Relaxed structures from a DFT study of the coincidence interface of B20 CoSi(001) with Ru(0001)

They can include metastable forms and reference structures, such as a clean host or a free molecule. Learned potentials proposed many of the starting structures, and made any amorphous part.

A slab (Co39Ru60Si39), relaxed in r2SCAN with the first 15 atoms held:
138
Lattice="8.7644 4.3822 0 -4.3822 8.7644 0 0 0 28.8273" pbc="T T F"
Ru 0 0 22.827
Ru 2.045 1.753 22.827
Ru -0.584 2.629 22.827
Ru 4.09 3.506 22.827
Ru 1.461 4.382 22.827
Ru -1.169 5.259 22.827
Ru 6.135 5.259 22.827
Ru 3.506 6.135 22.827
Ru 0.876 7.012 22.827
Ru -1.753 7.888 22.827
Ru 5.551 7.888 22.827
Ru 2.921 8.764 22.827
Ru 0.292 9.641 22.827
Ru 4.967 10.517 22.827
Ru 2.337 11.394 22.827
Si -0.135 2.413 7.396
Si 4.238 2.407 7.387
Co 0.672 4.589 7.442
Co 5.051 4.592 7.437
Si -0.14 6.786 7.387
Si 4.244 6.788 7.387
Co -3.712 8.983 7.433
Co 0.667 8.973 7.435
Co 5.054 8.972 7.428
Si 4.244 11.179 7.374
Si -1.523 4.531 7.995
Si 2.858 4.532 7.999
Si 7.24 4.534 8.001
Si -1.527 8.917 8.001
Si 2.856 8.909 7.982
Co 2.016 2.387 8.237
Co -2.37 6.76 8.219
Co 2.014 6.757 8.226
Co 6.4 6.759 8.225
Co 2.01 11.144 8.212
Co -0.238 1.475 9.52
Si 0.648 3.696 9.539
Si 5.021 3.693 9.519
Co -0.23 5.843 9.513
Co 4.127 5.849 9.513
Si -3.734 8.081 9.513
Si 0.639 8.07 9.513
Si 5.028 8.064 9.514
Co -0.252 10.233 9.517
Co 4.143 10.227 9.486
Si 2.011 1.506 10.345
Si -2.364 5.855 10.303
Si 2.003 5.875 10.343
Si 6.396 5.877 10.34
Si 2.008 10.247 10.302
Co -1.483 3.622 10.4
Co 2.895 3.636 10.418
Co -1.478 8.008 10.389
Co 2.9 7.998 10.375
Co 2.898 12.403 10.369
Co 5.074 4.587 11.626
Co 0.692 8.94 11.628
Co 5.111 8.923 11.64
Co 0.718 4.568 11.7
Co -3.685 8.96 11.651
Si 4.197 11.072 11.698
Si -0.18 2.337 11.779
Si 4.216 2.362 11.79
Si -0.164 6.697 11.79
Si 4.187 6.706 11.809
Si -1.539 4.487 12.536
Si 7.164 4.458 12.537
Si 2.836 4.578 12.539
Co -2.424 6.724 12.499
Si -1.538 8.93 12.479
Si 2.832 8.885 12.458
Co 1.963 11.075 12.496
Co 1.947 6.748 12.609
Co 6.302 6.705 12.638
Co 1.958 2.453 12.66
Co 4.21 10.116 13.768
Co -0.235 1.405 13.851
Co -0.152 5.686 13.943
Si -3.702 8.048 13.922
Co -0.214 10.174 13.859
Co 4.022 5.781 13.993
Si 0.686 7.794 14.328
Si 5.121 8.038 14.274
Si 0.901 3.685 14.382
Co -1.528 8.025 14.544
Co -1.442 3.556 14.613
Si 3.88 3.568 14.623
Si -2.332 5.908 14.605
Co 2.903 8.008 14.557
Si 1.961 10.115 14.556
Co 2.995 12.193 14.559
Si 1.966 1.398 14.697
Si 6.295 5.567 14.674
Ru 1.99 5.954 15.98
Ru 0.764 11.115 16.418
Ru 2.436 3.275 16.463
Ru 4.592 5.036 16.495
Ru -0.63 6.724 16.514
Ru -3.316 7.627 16.471
Ru 3.434 10.248 16.505
Ru 0.427 1.496 16.568
Ru -0.119 4.161 16.579
Ru 4.002 7.594 16.632
Ru 1.422 8.504 16.596
Ru 6.044 9.302 16.622
Ru -1.197 9.376 16.605
Ru 7.208 4.2 16.688
Ru 6.651 6.798 16.71
Ru 2.05 1.771 18.647
Ru 4.073 3.519 18.628
Ru 3.478 6.119 18.635
Ru 0.892 7.003 18.627
Ru -1.756 7.888 18.638
Ru 4.959 10.552 18.649
Ru 2.333 11.396 18.641
Ru -0.558 2.652 18.709
Ru 1.484 4.416 18.661
Ru -1.159 5.287 18.674
Ru 6.105 5.267 18.725
Ru -4.351 8.77 18.659
Ru 2.948 8.769 18.678
Ru 0.315 9.676 18.654
Ru 5.535 7.889 18.755
Ru 0.503 1.477 20.795
Ru 2.538 3.237 20.775
Ru -0.077 4.124 20.786
Ru 7.221 4.102 20.783
Ru 4.559 4.982 20.79
Ru 1.952 5.867 20.77
Ru -0.666 6.744 20.781
Ru 6.636 6.74 20.802
Ru -3.297 7.618 20.785
Ru 3.98 7.604 20.801
Ru 1.374 8.492 20.78
Ru -1.254 9.371 20.782
Ru 6.039 9.387 20.795
Ru 3.419 10.251 20.775
Ru 0.778 11.133 20.772

A slab (Co39Ru60Si39), relaxed in r2SCAN with the first 15 atoms held:
138
Lattice="8.7644 4.3822 0 -4.3822 8.7644 0 0 0 28.8273" pbc="T T F"
Ru 0 0 22.827
Ru 2.045 1.753 22.827
Ru -0.584 2.629 22.827
Ru 4.09 3.506 22.827
Ru 1.461 4.382 22.827
Ru -1.169 5.259 22.827
Ru 6.135 5.259 22.827
Ru 3.506 6.135 22.827
Ru 0.876 7.012 22.827
Ru -1.753 7.888 22.827
Ru 5.551 7.888 22.827
Ru 2.921 8.764 22.827
Ru 0.292 9.641 22.827
Ru 4.967 10.517 22.827
Ru 2.337 11.394 22.827
Si -0.45 2.36 7.412
Si 3.926 2.356 7.405
Si -0.449 6.731 7.405
Si 3.93 6.73 7.41
Co -4.025 8.928 7.447
Co 4.741 8.916 7.443
Si 3.931 11.123 7.389
Co 0.36 4.537 7.459
Co 4.736 4.536 7.461
Co 0.357 8.919 7.45
Si -1.835 4.477 8.014
Si 2.545 4.477 8.027
Si 6.926 4.479 8.013
Si -1.838 8.863 8.01
Si 2.545 8.854 8
Co 1.702 2.333 8.249
Co -2.681 6.707 8.23
Co 6.087 6.703 8.242
Co 1.696 11.092 8.229
Co 1.704 6.698 8.251
Co -0.553 1.418 9.532
Co -0.539 5.791 9.533
Co 3.827 5.791 9.541
Si 0.333 8.016 9.526
Si 4.718 8.011 9.529
Co -0.564 10.18 9.527
Co 3.833 10.173 9.502
Si 4.719 12.41 9.527
Si 0.34 3.643 9.555
Si 4.705 3.638 9.552
Si 1.697 1.448 10.35
Si -2.676 5.812 10.319
Si 1.699 10.196 10.316
Co 2.578 3.585 10.443
Co 6.96 3.588 10.384
Si 1.702 5.815 10.373
Si 6.076 5.816 10.357
Co 2.593 7.941 10.394
Co -1.786 7.959 10.398
Co 6.975 7.954 10.409
Co 0.388 8.897 11.634
Co 0.412 4.511 11.723
Co 4.756 4.517 11.698
Co -3.988 8.904 11.666
Co 4.792 8.874 11.653
Si 3.887 11.036 11.697
Si -0.481 2.275 11.786
Si 3.878 2.289 11.798
Si 3.876 6.642 11.831
Si -0.468 6.662 11.802
Si 6.896 4.425 12.531
Si -1.849 4.463 12.514
Co -2.75 6.712 12.515
Si 2.512 8.818 12.476
Si -1.836 8.881 12.493
Co 1.614 11.036 12.537
Si 2.515 4.489 12.628
Co 1.646 6.677 12.626
Co 6.037 6.665 12.608
Co 1.654 2.366 12.654
Co 3.89 10.107 13.745
Co -0.509 1.338 13.894
Co -0.511 5.656 13.894
Co -0.456 10.106 13.899
Co 3.793 5.701 13.997
Si 4.838 8.037 14.093
Si 4.733 12.361 14.078
Si 0.518 3.589 14.232
Si 4.546 3.559 14.316
Si 0.46 7.71 14.412
Co -1.761 7.96 14.532
Co -1.76 3.56 14.614
Si -2.691 5.881 14.626
Co 2.696 7.904 14.569
Si 1.746 9.997 14.596
Co 2.531 12.175 14.569
Si 1.768 1.339 14.69
Si 6.084 5.669 14.691
Ru 2.525 3.259 16.38
Ru 2.028 5.928 16.381
Ru 0.755 11.143 16.442
Ru -0.13 4.151 16.487
Ru 4.543 5.036 16.501
Ru -0.672 6.739 16.516
Ru 3.441 10.262 16.458
Ru 0.395 1.507 16.589
Ru -3.306 7.635 16.556
Ru 4.002 7.625 16.61
Ru 1.377 8.504 16.62
Ru -1.223 9.367 16.566
Ru 7.257 4.204 16.679
Ru 6.639 6.791 16.735
Ru 6.082 9.294 16.686
Ru 2.059 1.788 18.61
Ru 4.067 3.514 18.611
Ru 1.487 4.387 18.581
Ru 3.478 6.139 18.616
Ru 0.871 7.004 18.633
Ru 2.344 11.399 18.63
Ru -0.563 2.665 18.714
Ru -1.138 5.286 18.682
Ru 6.111 5.251 18.719
Ru -1.749 7.897 18.664
Ru -4.35 8.779 18.693
Ru 2.946 8.792 18.665
Ru 0.294 9.679 18.667
Ru 4.949 10.547 18.666
Ru 5.528 7.881 18.761
Ru 0.51 1.49 20.793
Ru 2.536 3.239 20.764
Ru -0.066 4.126 20.783
Ru 7.217 4.101 20.789
Ru 4.558 4.986 20.786
Ru 1.95 5.856 20.766
Ru -0.666 6.745 20.788
Ru 6.635 6.736 20.802
Ru -3.298 7.615 20.796
Ru 3.975 7.611 20.799
Ru 1.374 8.491 20.777
Ru -1.264 9.378 20.779
Ru 6.041 9.383 20.795
Ru 3.412 10.251 20.782
Ru 0.781 11.137 20.772

A slab (Co40Ru60Si40), relaxed in r2SCAN with the first 15 atoms held:
140
Lattice="8.7644 4.3822 0 -4.3822 8.7644 0 0 0 28.8273" pbc="T T F"
Ru 0 0 22.827
Ru 2.045 1.753 22.827
Ru -0.584 2.629 22.827
Ru 4.09 3.506 22.827
Ru 1.461 4.382 22.827
Ru -1.169 5.259 22.827
Ru 6.135 5.259 22.827
Ru 3.506 6.135 22.827
Ru 0.876 7.012 22.827
Ru -1.753 7.888 22.827
Ru 5.551 7.888 22.827
Ru 2.921 8.764 22.827
Ru 0.292 9.641 22.827
Ru 4.967 10.517 22.827
Ru 2.337 11.394 22.827
Si -1.034 2.228 7.257
Si 3.346 2.228 7.254
Co -0.226 4.411 7.306
Co 4.158 4.413 7.299
Co 8.539 4.409 7.303
Si -1.036 6.608 7.259
Si 3.349 6.613 7.259
Co -0.228 8.792 7.306
Co 4.156 8.793 7.312
Si 3.348 10.99 7.263
Si 1.962 4.352 7.861
Si 6.344 4.35 7.868
Si -2.423 8.729 7.873
Si 1.961 8.731 7.874
Si 6.344 8.732 7.871
Co 1.119 2.198 8.094
Co -3.264 6.576 8.102
Co 1.118 6.581 8.094
Co 5.502 6.582 8.096
Co 1.118 10.959 8.092
Si -0.251 3.516 9.394
Si 4.137 3.515 9.382
Co -1.135 5.667 9.383
Co 3.25 5.668 9.376
Co 7.636 5.668 9.379
Si -0.253 7.89 9.392
Si 4.137 7.893 9.402
Co -1.137 10.049 9.379
Co 3.252 10.047 9.388
Si 4.138 12.275 9.39
Si 1.117 1.316 10.202
Si 1.119 5.694 10.197
Si 5.509 5.692 10.196
Si 1.113 10.073 10.197
Si 5.5 10.062 10.209
Co 6.394 3.445 10.253
Co 2.001 3.463 10.25
Co -2.379 7.822 10.272
Co 2.005 7.834 10.265
Co 6.382 7.838 10.273
Co -0.189 4.392 11.53
Co 4.2 4.392 11.508
Co 8.576 4.38 11.528
Co -0.203 8.755 11.528
Si -1.064 2.16 11.605
Si 3.302 2.166 11.596
Si -1.075 6.494 11.643
Si 3.321 6.518 11.619
Co 4.203 8.751 11.559
Si 3.312 10.9 11.635
Co 1.037 2.215 12.449
Si 1.946 4.341 12.385
Si 6.327 4.309 12.378
Si -2.458 8.71 12.383
Si 1.95 8.738 12.371
Si 6.345 8.683 12.447
Co 5.462 10.921 12.449
Co 1.04 10.958 12.425
Co 5.438 6.536 12.466
Co 1.082 6.553 12.451
Co 7.697 5.61 13.681
Co -1.153 10.012 13.657
Co -1.072 5.56 13.845
Co 3.37 5.565 13.758
Si -0.257 7.841 13.817
Co 3.298 9.983 13.756
Si 4.227 12.272 13.891
Si 4.116 7.819 14.008
Si 4.229 3.443 14.159
Si -0.223 3.437 14.256
Co 6.487 3.332 14.489
Co 2.055 3.435 14.464
Co -2.349 7.83 14.547
Co 1.913 7.923 14.512
Si 0.931 9.985 14.497
Si 1.101 1.294 14.603
Si 5.62 5.481 14.58
Si 1.277 5.659 14.571
Co 6.299 7.712 14.554
Si 5.506 10.068 14.576
Ru 3.559 2.046 16.367
Ru 7.703 5.517 16.444
Ru -0.218 8.146 16.351
Ru 4.475 8.96 16.36
Ru 3.885 11.671 16.444
Ru 2.984 4.641 16.504
Ru 1.953 9.905 16.534
Ru 0.94 2.902 16.594
Ru 5.59 3.793 16.63
Ru 0.289 5.526 16.639
Ru -2.18 6.395 16.626
Ru 4.997 6.427 16.608
Ru -1.6 3.802 16.663
Ru 2.449 7.199 16.652
Ru -2.814 9.003 16.664
Ru 4.044 3.477 18.637
Ru 6.13 5.264 18.643
Ru 0.859 7.024 18.636
Ru 0.283 9.627 18.578
Ru 4.941 10.503 18.621
Ru 2.337 11.388 18.645
Ru 4.355 13.118 18.611
Ru 2.054 1.754 18.665
Ru -0.601 2.594 18.668
Ru 1.462 4.374 18.668
Ru 3.516 6.103 18.724
Ru -1.721 7.876 18.711
Ru 5.554 7.894 18.668
Ru 2.945 8.744 18.656
Ru -1.188 5.255 18.773
Ru 3.608 2.013 20.777
Ru 0.966 2.899 20.777
Ru -1.663 3.758 20.81
Ru 5.633 3.779 20.778
Ru 3.011 4.636 20.79
Ru 0.395 5.54 20.793
Ru 7.687 5.515 20.789
Ru -2.271 6.414 20.801
Ru 5.065 6.409 20.79
Ru 2.418 7.286 20.789
Ru -0.187 8.173 20.777
Ru -2.839 9.041 20.781
Ru 4.473 9.042 20.774
Ru 1.836 9.912 20.766
Ru 3.888 11.661 20.772

A slab (Co40Ru60Si40), relaxed in r2SCAN with the first 15 atoms held:
140
Lattice="8.7644 4.3822 0 -4.3822 8.7644 0 0 0 28.8273" pbc="T T F"
Ru 0 0 22.827
Ru 2.045 1.753 22.827
Ru -0.584 2.629 22.827
Ru 4.09 3.506 22.827
Ru 1.461 4.382 22.827
Ru -1.169 5.259 22.827
Ru 6.135 5.259 22.827
Ru 3.506 6.135 22.827
Ru 0.876 7.012 22.827
Ru -1.753 7.888 22.827
Ru 5.551 7.888 22.827
Ru 2.921 8.764 22.827
Ru 0.292 9.641 22.827
Ru 4.967 10.517 22.827
Ru 2.337 11.394 22.827
Co 0.003 0.597 7.306
Si -0.807 2.794 7.26
Si 3.574 2.796 7.259
Co 0 4.976 7.306
Co 4.383 4.976 7.31
Si -0.808 7.176 7.255
Si 3.577 7.173 7.26
Co 0.002 9.36 7.301
Co 4.386 9.359 7.299
Si 3.578 11.56 7.255
Si -2.193 4.914 7.873
Si 2.188 4.916 7.874
Si 6.572 4.917 7.869
Si -2.193 9.301 7.865
Si 2.19 9.298 7.861
Co 1.346 2.766 8.097
Co -3.035 7.147 8.095
Co 1.346 7.143 8.09
Co 5.73 7.142 8.1
Co 1.346 11.531 8.091
Co -0.906 1.853 9.384
Co 3.475 1.85 9.378
Si -0.024 4.075 9.394
Si 4.362 4.077 9.4
Co -0.907 6.235 9.381
Co 3.482 6.23 9.386
Si -0.021 8.462 9.385
Si 4.37 8.459 9.384
Co 3.481 10.617 9.373
Si 4.363 12.848 9.392
Si 1.345 1.88 10.204
Si 5.728 6.246 10.208
Si -3.034 6.264 10.201
Si 1.345 6.259 10.195
Co 2.242 8.397 10.24
Si 1.349 10.639 10.187
Co 2.231 4.019 10.272
Co 6.611 4.025 10.26
Co -2.157 8.411 10.263
Co 6.616 8.386 10.273
Co 0.039 0.576 11.531
Co 0.031 4.944 11.53
Co 0.035 9.334 11.515
Co 4.432 9.326 11.518
Si 3.532 2.693 11.616
Co 4.42 4.936 11.558
Si -0.852 7.11 11.6
Si 3.545 7.09 11.626
Si 3.555 11.494 11.593
Si -0.846 2.683 11.654
Si 2.185 9.281 12.343
Si -2.226 4.888 12.388
Si 2.169 4.926 12.384
Si 6.579 4.865 12.426
Co 1.285 7.16 12.422
Si -2.226 9.278 12.417
Co 1.276 11.486 12.433
Co 1.304 2.739 12.469
Co 5.685 7.102 12.454
Co -3.115 7.152 12.457
Co -0.909 6.189 13.667
Co 3.558 10.555 13.66
Co -0.851 1.737 13.849
Si -0.006 4.054 13.828
Co 3.505 6.193 13.757
Co -0.824 10.533 13.766
Si 4.315 4.009 13.921
Si 4.466 8.45 13.956
Si 0.047 8.408 14.052
Si 4.375 12.761 14.299
Co 6.493 3.879 14.518
Co 2.136 4.139 14.55
Si 5.696 6.174 14.549
Si 1.2 6.271 14.529
Co 6.668 8.339 14.529
Co -2.11 8.358 14.506
Co 2.326 8.379 14.472
Si 1.434 10.441 14.521
Si 1.484 1.876 14.618
Si -3.038 6.205 14.612
Ru 4.553 4.981 16.293
Ru -0.127 4.114 16.434
Ru -0.668 6.777 16.385
Ru 3.391 10.241 16.357
Ru 4.014 7.623 16.461
Ru -1.261 9.412 16.546
Ru 0.39 1.494 16.615
Ru 2.04 5.812 16.608
Ru 6.657 6.806 16.62
Ru -3.349 7.651 16.597
Ru 1.264 8.517 16.597
Ru 0.758 11.179 16.604
Ru 2.576 3.181 16.655
Ru 7.281 4.147 16.658
Ru 6.073 9.361 16.654
Ru -1.121 5.289 18.616
Ru 0.859 7.017 18.623
Ru -1.738 7.888 18.636
Ru 2.924 8.774 18.601
Ru 2.358 11.39 18.626
Ru 2.045 1.744 18.689
Ru -0.574 2.672 18.681
Ru 4.086 3.546 18.705
Ru 1.466 4.373 18.665
Ru 6.12 5.26 18.666
Ru 3.551 6.159 18.653
Ru 5.517 7.89 18.67
Ru -4.36 8.767 18.743
Ru 0.279 9.666 18.682
Ru 4.93 10.531 18.662
Ru 0.489 1.497 20.806
Ru 2.539 3.23 20.793
Ru -0.09 4.129 20.789
Ru 7.202 4.103 20.787
Ru 4.587 5.002 20.789
Ru 1.96 5.865 20.776
Ru -0.672 6.74 20.777
Ru 6.627 6.743 20.777
Ru -3.292 7.606 20.792
Ru 3.99 7.626 20.794
Ru 1.376 8.488 20.774
Ru -1.261 9.357 20.786
Ru 6.054 9.374 20.77
Ru 3.405 10.236 20.772
Ru 0.793 11.129 20.786

A periodic cell (Co60Ru60Si60), relaxed in r2SCAN with the first 35 atoms held:
180
Lattice="8.7644 4.3822 0 -4.3822 8.7644 0 -0.4454 -0.5317 22.0139" pbc="T T T"
Co 7.131 4.263 0.943
Si 1.963 6.31 0.887
Si -2.4 6.438 0.86
Si 6.173 6.501 0.899
Co 2.71 8.518 0.922
Si 1.886 10.804 0.878
Si 1.701 2.063 1.038
Co 2.813 4.141 0.954
Co -1.609 4.233 0.982
Co -1.746 8.76 0.957
Si 0.492 8.597 1.342
Si 0.548 4.232 1.377
Si 4.899 8.581 1.407
Si 4.942 4.173 1.596
Si -3.895 8.556 1.639
Co 4.04 10.784 1.647
Co 4.067 2.03 1.739
Co -0.315 6.467 1.689
Co -0.408 2.069 1.78
Co 4.048 6.427 1.824
Ru 6.152 5.039 20.826
Ru -1.704 7.624 20.839
Ru 2.967 8.652 20.83
Ru 4.85 10.353 20.829
Ru 2.334 11.246 20.845
Ru 2.068 1.656 20.927
Ru 1.381 4.234 20.85
Ru 0.808 6.862 20.925
Ru 5.459 7.745 20.894
Ru 4.05 3.344 20.96
Ru -1.215 5.095 20.961
Ru 0.221 9.456 21.033
Ru -0.606 2.473 21.083
Ru -0.081 -0.174 21.158
Ru 3.491 5.972 21.154
Co 1.809 5.437 3.011
Co -2.583 5.494 2.992
Co 6.186 5.484 3.043
Co 1.813 9.832 2.988
Co 1.789 1.106 3.089
Si 2.7 3.307 3.103
Si -1.711 3.353 3.095
Si -1.688 7.723 3.052
Si 2.671 7.689 3.085
Si 2.697 12.08 3.061
Si -0.329 5.513 3.828
Si 4.054 9.887 3.828
Si -0.351 1.144 3.886
Co 4.947 3.257 3.938
Si 4.061 5.508 3.902
Co -3.844 7.648 3.926
Co 0.547 7.644 3.936
Si -0.316 9.877 3.852
Co 0.551 3.278 3.966
Co 4.937 7.662 3.964
Co -1.651 4.214 5.214
Co 2.735 4.197 5.225
Co 7.113 4.191 5.208
Si -2.521 6.342 5.245
Co -1.646 8.575 5.21
Co 2.731 8.582 5.201
Si 1.861 1.96 5.282
Si 1.854 6.331 5.26
Si 6.239 6.341 5.276
Si 1.865 10.71 5.251
Co -0.39 2.009 6.137
Co 4.005 2.004 6.127
Si 4.878 4.139 6.082
Si 0.485 4.151 6.083
Co -0.386 6.384 6.123
Co 3.995 6.384 6.137
Si -3.891 8.529 6.067
Si 0.493 8.526 6.068
Si 4.865 8.535 6.079
Co 3.998 10.772 6.117
Co 1.805 1.085 7.402
Co -2.58 5.472 7.399
Co 1.808 5.466 7.41
Co 6.187 5.467 7.407
Si -1.7 7.709 7.446
Si 2.681 7.707 7.449
Co 1.81 9.851 7.398
Si -1.709 3.326 7.458
Si 2.685 3.324 7.467
Si 2.681 12.092 7.457
Si -0.332 1.139 8.272
Co 0.543 3.275 8.326
Co 4.92 3.279 8.33
Si -0.337 5.519 8.265
Si 4.05 5.508 8.279
Co 0.549 7.65 8.309
Co 4.922 7.647 8.326
Co -3.844 7.667 8.311
Si -0.323 9.901 8.264
Si 4.049 9.909 8.265
Co -1.653 4.197 9.584
Co 2.752 4.192 9.612
Co 7.124 4.213 9.589
Si -2.53 6.366 9.648
Co -1.634 8.596 9.564
Co 2.745 8.586 9.577
Si 1.87 1.956 9.674
Si 1.864 6.34 9.683
Si 6.24 6.319 9.695
Si 1.866 10.742 9.653
Si 0.5 4.175 10.435
Si -3.882 8.548 10.446
Si 0.497 8.513 10.435
Si 4.856 8.531 10.444
Co -0.366 1.997 10.513
Co 3.99 1.977 10.522
Si 4.893 4.122 10.507
Co -0.406 6.397 10.479
Co 4.013 6.363 10.505
Co 3.973 10.799 10.503
Co -2.601 5.453 11.719
Co 1.864 9.813 11.731
Co 1.918 1.017 11.824
Co 1.844 5.428 11.803
Si -1.709 3.283 11.88
Co 6.238 5.39 11.893
Si 2.766 7.71 11.95
Si 2.666 3.265 12.056
Si -1.612 7.653 12.178
Si 2.707 12.03 12.248
Co 0.641 7.54 12.545
Co -3.783 7.645 12.52
Si -0.183 1.102 12.635
Co 4.854 3.152 12.618
Co 0.467 3.369 12.585
Si -0.514 5.435 12.554
Si 4.053 5.504 12.63
Co 4.955 7.651 12.607
Si -0.215 9.691 12.634
Si 4.029 9.888 12.658
Ru -1.703 3.594 14.397
Ru 2.98 4.408 14.397
Ru -2.302 6.259 14.437
Ru 2.4 7.111 14.511
Ru 1.838 9.725 14.477
Ru 0.464 5.338 14.615
Ru -2.884 8.846 14.577
Ru 3.83 11.5 14.632
Ru 3.494 1.867 14.652
Ru 0.958 2.643 14.737
Ru 5.668 3.637 14.737
Ru 7.571 5.355 14.694
Ru 5.098 6.217 14.691
Ru -0.269 7.999 14.684
Ru 4.463 8.823 14.722
Ru -1.207 5.062 16.638
Ru -0.018 -0.164 16.72
Ru -0.633 2.468 16.704
Ru 4.046 3.349 16.715
Ru 1.469 4.183 16.741
Ru 3.451 5.946 16.695
Ru 0.858 6.835 16.699
Ru -1.821 7.688 16.689
Ru 2.861 8.557 16.66
Ru 0.256 9.487 16.679
Ru 4.942 10.365 16.7
Ru 2.304 11.181 16.714
Ru 2.037 1.545 16.809
Ru 5.573 7.691 16.763
Ru 6.109 5.089 16.853
Ru 3.609 1.854 18.837
Ru 5.596 3.568 18.813
Ru 0.324 5.375 18.79
Ru -2.257 6.202 18.788
Ru -0.223 8.001 18.771
Ru 4.447 8.862 18.755
Ru 1.803 9.708 18.802
Ru 3.855 11.539 18.785
Ru -1.026 0.995 18.871
Ru 0.908 2.722 18.86
Ru -1.672 3.603 18.857
Ru 3.005 4.503 18.863
Ru 4.979 6.249 18.85
Ru 2.408 7.098 18.85
Ru -2.852 8.825 18.867

A slab (Co60Ru60Si60), relaxed in r2SCAN with the first 35 atoms held:
180
Lattice="8.7644 4.3822 0 -4.3822 8.7644 0 0 0 33.274" pbc="T T F"
Ru 6.152 5.039 12.928
Ru -1.704 7.624 12.941
Ru 2.967 8.652 12.933
Ru 4.85 10.353 12.931
Ru 2.334 11.246 12.948
Ru 2.068 1.656 13.029
Ru 1.381 4.234 12.953
Ru 0.808 6.862 13.027
Ru 5.459 7.745 12.996
Ru 4.05 3.344 13.062
Ru -1.215 5.095 13.063
Ru 0.221 9.456 13.135
Ru -0.606 2.473 13.186
Ru 3.491 5.972 13.256
Ru 4.301 12.973 13.26
Si 1.518 5.778 15.004
Si -2.846 5.906 14.977
Si 5.727 5.969 15.015
Co 2.265 7.986 15.039
Si 1.44 10.272 14.994
Co 2.367 3.61 15.071
Co 6.685 3.731 15.059
Co 6.71 8.083 15.098
Co -2.191 8.228 15.074
Si 1.256 1.531 15.155
Si 0.102 3.701 15.493
Si 4.454 8.05 15.523
Si 0.047 8.065 15.458
Si 4.497 3.641 15.712
Co -0.761 5.935 15.805
Co 3.595 10.253 15.763
Si 4.424 12.406 15.755
Co 3.602 5.895 15.941
Co 7.911 5.92 15.896
Co -0.76 10.262 15.855
Ru 1.832 9.734 6.745
Ru 3.865 11.491 6.737
Ru 3.563 1.849 6.756
Ru 0.946 2.72 6.779
Ru -1.682 3.59 6.754
Ru 5.616 3.608 6.769
Ru 2.992 4.475 6.765
Ru 0.362 5.346 6.766
Ru 7.666 5.352 6.759
Ru -2.255 6.229 6.756
Ru 5.033 6.221 6.764
Ru 2.405 7.099 6.754
Ru -0.217 7.974 6.753
Ru -2.851 8.867 6.764
Ru 4.45 8.851 6.754
Ru 2.026 1.567 8.827
Ru -0.611 2.452 8.809
Ru 4.053 3.334 8.798
Ru 1.445 4.205 8.824
Ru -1.194 5.063 8.802
Ru 6.125 5.085 8.814
Ru 3.475 5.955 8.818
Ru 0.862 6.832 8.801
Ru -1.776 7.708 8.794
Ru 5.54 7.701 8.795
Ru 2.89 8.575 8.788
Ru 0.269 9.475 8.781
Ru 4.94 10.356 8.777
Ru 2.321 11.213 8.794
Ru 4.372 12.984 8.8
Ru 3.602 1.858 10.928
Ru 5.601 3.591 10.888
Ru 0.33 5.378 10.914
Ru -2.264 6.214 10.897
Ru 5.01 6.241 10.932
Ru -0.213 8.005 10.883
Ru 4.458 8.857 10.859
Ru 1.807 9.726 10.903
Ru 3.864 11.543 10.89
Ru 0.918 2.72 10.954
Ru -1.681 3.59 10.959
Ru 3.013 4.5 10.97
Ru 7.725 5.371 10.956
Ru 2.416 7.101 10.962
Ru -2.847 8.845 10.963
Co 1.363 4.906 17.128
Co 1.367 9.301 17.104
Co 5.735 9.346 17.109
Si 2.254 2.776 17.219
Co 5.74 4.954 17.161
Si -2.134 7.192 17.169
Si 2.225 7.158 17.201
Si 6.608 7.204 17.211
Co -3.039 9.339 17.206
Si 2.251 11.55 17.177
Si -0.775 4.984 17.944
Si 3.607 9.356 17.945
Si 3.615 4.978 18.019
Si 7.968 4.995 18.003
Si -0.761 9.346 17.969
Co 4.474 11.498 18.044
Co 0.106 2.747 18.083
Co 4.502 2.725 18.055
Co 0.1 7.114 18.053
Co 4.492 7.132 18.081
Co 2.289 3.667 19.339
Co 6.668 3.661 19.325
Co -2.093 8.046 19.328
Co 2.284 8.053 19.318
Co 6.668 8.068 19.329
Si 1.413 1.428 19.4
Si 1.409 5.802 19.375
Si 5.795 5.812 19.392
Si 1.418 10.179 19.369
Si 5.798 10.195 19.363
Si 0.04 3.623 20.198
Si 4.432 3.61 20.197
Co -0.832 5.857 20.241
Si 0.046 7.996 20.189
Si 4.421 8.008 20.195
Co -0.825 10.236 20.244
Co 3.551 10.241 20.235
Si 4.429 12.379 20.189
Co 3.548 5.857 20.25
Co 7.929 5.859 20.254
Co 1.364 4.94 21.523
Co 5.746 4.937 21.524
Co -3.018 9.318 21.524
Co 1.366 9.32 21.518
Co 5.746 9.325 21.517
Si 2.238 2.797 21.577
Si -2.146 7.178 21.572
Si 2.234 7.181 21.573
Si 6.617 7.184 21.576
Si 2.237 11.559 21.573
Co 0.094 2.753 22.435
Co 4.477 2.75 22.435
Si -0.777 4.989 22.383
Si 3.607 4.987 22.387
Si 7.989 4.987 22.387
Co 0.094 7.134 22.433
Co 4.475 7.136 22.433
Si -0.774 9.368 22.383
Si 3.606 9.372 22.381
Co 4.475 11.515 22.432
Co 2.296 3.668 23.717
Co 6.678 3.667 23.715
Co -2.086 8.05 23.714
Co 2.296 8.051 23.714
Co 6.678 8.052 23.716
Si 1.415 1.434 23.777
Si 1.414 5.816 23.777
Si 5.796 5.817 23.776
Si 1.414 10.197 23.775
Si 5.796 10.198 23.775
Si 0.048 3.611 24.588
Si 4.43 3.61 24.589
Co -0.832 5.839 24.596
Co 3.551 5.84 24.597
Co 7.933 5.839 24.597
Si 0.048 7.992 24.588
Si 4.43 7.993 24.587
Co -0.831 10.221 24.597
Co 3.55 10.222 24.596
Si 4.43 12.374 24.587
Co 1.412 4.928 25.883
Co 5.794 4.929 25.882
Co -2.97 9.31 25.882
Co 1.412 9.31 25.882
Co 5.794 9.31 25.882
Si 2.254 2.775 26.106
Si -2.13 7.157 26.105
Si 2.253 7.158 26.106
Si 6.636 7.158 26.108
Si 2.253 11.54 26.104
Co 0.066 2.714 26.675
Co 4.448 2.714 26.676
Si -0.742 4.897 26.721
Si 3.64 4.897 26.721
Si 8.023 4.897 26.721
Co 0.065 7.096 26.676
Co 4.447 7.096 26.675
Si -0.742 9.279 26.721
Si 3.64 9.279 26.72
Co 4.447 11.478 26.675
